Relaxed point defects in Hf4TaN4 (I4/m)

Each is one defect in a periodic cell, named by the atoms that it adds and removes. Nearby atoms may have rearranged, and its site needn't be the most stable one. Unless it was free, the lattice is the bulk crystal's, which may come from another functional.

Sr in place of one Hf atom (Hf31N32SrTa8), relaxed in r2SCAN:
72
Lattice="-7.0222 7.0222 0 7.0222 0 9.1239 14.0445 14.0445 18.2479" pbc="T T T"
N -1.386 4.198 2.282
Hf -4.917 7.719 2.288
Hf 1.408 2.817 4.611
N 0.69 4.914 4.582
N -2.103 6.338 4.56
Hf -2.809 8.436 4.571
N 4.2 1.4 6.849
Ta 3.527 3.506 6.846
N 2.826 5.619 6.848
Hf 2.105 7.719 6.838
Hf -0.686 9.117 6.844
N -1.386 11.22 6.845
Hf 0.694 4.93 6.854
N 6.264 2.079 9.125
Hf 5.641 4.199 9.125
Hf 2.847 5.537 9.125
N 4.921 6.312 9.125
N 2.16 7.568 9.125
Hf 4.232 8.376 9.125
Sr 1.532 9.863 9.125
N 0.656 12.08 9.125
Hf 7.726 4.918 11.432
Hf 4.927 6.325 11.412
N 4.202 8.421 11.415
Hf 6.318 9.122 11.41
N 5.627 11.231 11.402
N 2.821 12.655 11.413
Hf 2.092 14.747 11.408
N 8.445 2.826 11.548
Ta 3.539 10.548 11.495
Hf 8.43 9.839 13.639
Hf 9.847 5.616 13.697
Ta 7.028 7.023 13.685
N 9.135 7.713 13.679
N 6.341 9.133 13.687
Hf 5.61 11.228 13.689
N 7.713 11.936 13.668
N 4.919 13.36 13.691
Hf 4.214 15.458 13.679
N 8.445 9.848 15.826
Ta 10.561 10.548 15.879
Hf 7.726 11.94 15.943
Hf 11.949 6.325 15.962
N 11.224 8.421 15.959
N 9.843 12.655 15.961
Hf 9.114 14.747 15.966
Hf 6.318 16.144 15.965
N 5.627 18.254 15.973
Ta 14.025 7.074 18.249
N 13.331 9.167 18.249
Hf 12.592 11.229 18.249
Hf 9.815 12.689 18.249
N 11.923 13.367 18.249
Ta 14.042 14.041 18.249
N 9.118 14.75 18.249
Hf 11.212 15.468 18.249
Hf 8.412 16.86 18.249
N 7.707 18.958 18.249
N 15.445 9.853 20.51
Hf 14.739 11.952 20.521
Hf 11.942 13.355 20.531
N 11.222 15.444 20.525
Hf 13.359 16.14 20.53
Ta 10.549 17.551 20.528
N 9.848 19.663 20.526
Hf 16.869 12.638 22.801
Ta 14.05 14.045 22.813
N 16.157 14.735 22.82
N 13.363 16.155 22.811
Hf 12.632 18.25 22.809
Hf 18.964 13.355 25.091
N 15.445 16.875 25.112

Sr in place of one Ta atom (Hf32N32SrTa7), relaxed in r2SCAN:
72
Lattice="-7.0222 7.0222 0 7.0222 0 9.1239 14.0445 14.0445 18.2479" pbc="T T T"
N -1.392 4.237 2.303
Hf -4.83 7.77 2.277
Hf 1.425 2.815 4.543
N 0.689 4.911 4.587
N -2.109 6.339 4.587
Hf -2.809 8.445 4.583
Ta 0.004 7.024 4.664
N 4.199 1.386 6.846
Ta 3.515 3.513 6.847
Hf 0.749 4.836 6.85
N 2.83 5.64 6.846
Hf 2.192 7.77 6.85
Hf -0.742 9.213 6.85
N -1.392 11.259 6.824
N 6.282 2.253 9.125
Hf 5.583 4.275 9.125
Hf 2.851 5.593 9.125
N 4.921 6.387 9.125
Sr 0.003 7.024 9.125
N 2.254 7.767 9.125
Hf 4.276 8.467 9.125
Hf 1.434 9.872 9.125
N 0.64 11.942 9.125
N 8.41 2.828 11.404
Hf 7.723 4.929 11.424
Hf 4.931 6.327 11.424
N 4.238 8.419 11.427
Hf 6.329 9.119 11.424
Ta 3.515 10.535 11.403
N 5.641 11.22 11.404
N 2.791 12.651 11.427
Hf 2.099 14.743 11.424
Hf 9.838 5.603 13.707
N 9.138 7.709 13.711
N 6.341 9.137 13.711
Hf 8.447 9.837 13.707
Hf 5.605 11.234 13.667
N 7.711 11.934 13.664
N 4.913 13.361 13.664
Hf 4.213 15.468 13.667
N 11.26 8.419 15.947
N 9.813 12.651 15.947
Hf 11.953 6.327 15.95
N 8.41 9.851 15.97
Ta 10.537 10.535 15.971
Hf 7.723 11.951 15.95
Hf 9.121 14.744 15.95
Hf 6.329 16.141 15.95
N 5.641 18.242 15.97
N 13.411 9.129 18.249
Hf 12.617 11.199 18.249
Hf 9.775 12.604 18.249
N 11.797 13.303 18.249
Ta 7.026 14.046 18.249
N 9.13 14.683 18.249
Hf 11.201 15.477 18.249
Hf 8.468 16.796 18.249
N 7.769 18.818 18.249
Hf 14.793 11.858 20.525
Hf 11.86 13.301 20.524
N 11.222 15.431 20.528
Hf 13.303 16.235 20.524
Ta 10.537 17.558 20.528
N 9.852 19.685 20.528
N 15.443 9.812 20.551
Ta 14.048 14.046 22.71
Hf 16.861 12.625 22.791
N 16.161 14.732 22.788
N 13.363 16.159 22.788
Hf 12.627 18.256 22.831
Hf 18.882 13.301 25.098
N 15.443 16.834 25.071

Sr in place of one N atom (Hf32N31SrTa8), relaxed in r2SCAN:
72
Lattice="-7.0222 7.0222 0 7.0222 0 9.1239 14.0445 14.0445 18.2479" pbc="T T T"
N -1.358 4.215 2.228
Hf -4.913 7.735 2.298
N -2.08 6.346 4.547
Hf 1.435 2.801 4.58
N 0.729 4.912 4.613
Hf -2.788 8.436 4.553
N 4.193 1.363 6.807
Ta 3.47 3.489 6.773
Hf 0.696 4.953 6.833
N 2.831 5.645 6.823
Hf 2.109 7.735 6.826
Hf -0.681 9.157 6.87
N -1.358 11.237 6.896
N 6.295 2.18 9.124
Hf 4.72 3.891 9.124
Sr 6.931 4.693 9.124
Hf 2.692 5.715 9.124
N 4.926 6.232 9.124
Ta 0.02 7.03 9.124
N 2.141 7.743 9.124
Hf 4.252 8.433 9.124
Hf 1.626 9.755 9.124
N 8.451 2.806 11.428
Hf 4.99 6.322 11.368
N 4.222 8.419 11.416
Hf 6.343 9.142 11.427
Ta 3.539 10.533 11.427
N 5.637 11.233 11.404
Hf 2.079 14.718 11.411
N 2.889 12.659 11.454
Hf 7.841 4.92 11.616
N 7.751 11.935 13.635
Hf 9.89 5.626 13.721
Ta 7.04 7.033 13.696
N 9.167 7.711 13.686
N 6.354 9.133 13.699
Hf 8.457 9.823 13.668
Hf 5.628 11.223 13.69
N 4.943 13.368 13.701
Hf 4.234 15.458 13.695
Hf 7.841 11.942 15.756
N 8.451 9.829 15.944
Ta 10.561 10.533 15.945
N 9.911 12.659 15.917
Hf 6.343 16.164 15.945
Hf 12.013 6.322 16.004
N 11.245 8.419 15.955
Hf 9.101 14.718 15.961
N 5.637 18.256 15.968
N 13.366 9.23 18.248
Hf 12.64 11.239 18.248
Hf 9.867 12.63 18.248
N 11.986 13.328 18.248
Ta 7.061 14.334 18.248
N 9.155 14.771 18.248
Hf 11.203 15.305 18.248
Hf 8.5 16.912 18.248
N 7.7 18.965 18.248
N 15.449 9.862 20.527
Hf 14.74 11.975 20.539
Hf 13.363 16.179 20.502
N 9.853 19.69 20.549
Hf 11.964 13.346 20.554
N 11.215 15.408 20.565
Ta 10.492 17.533 20.599
Hf 16.912 12.648 22.775
Ta 14.062 14.055 22.8
N 16.189 14.733 22.809
N 13.376 16.155 22.796
Hf 12.65 18.246 22.805
Hf 18.987 13.346 25.066
N 15.449 16.885 25.093
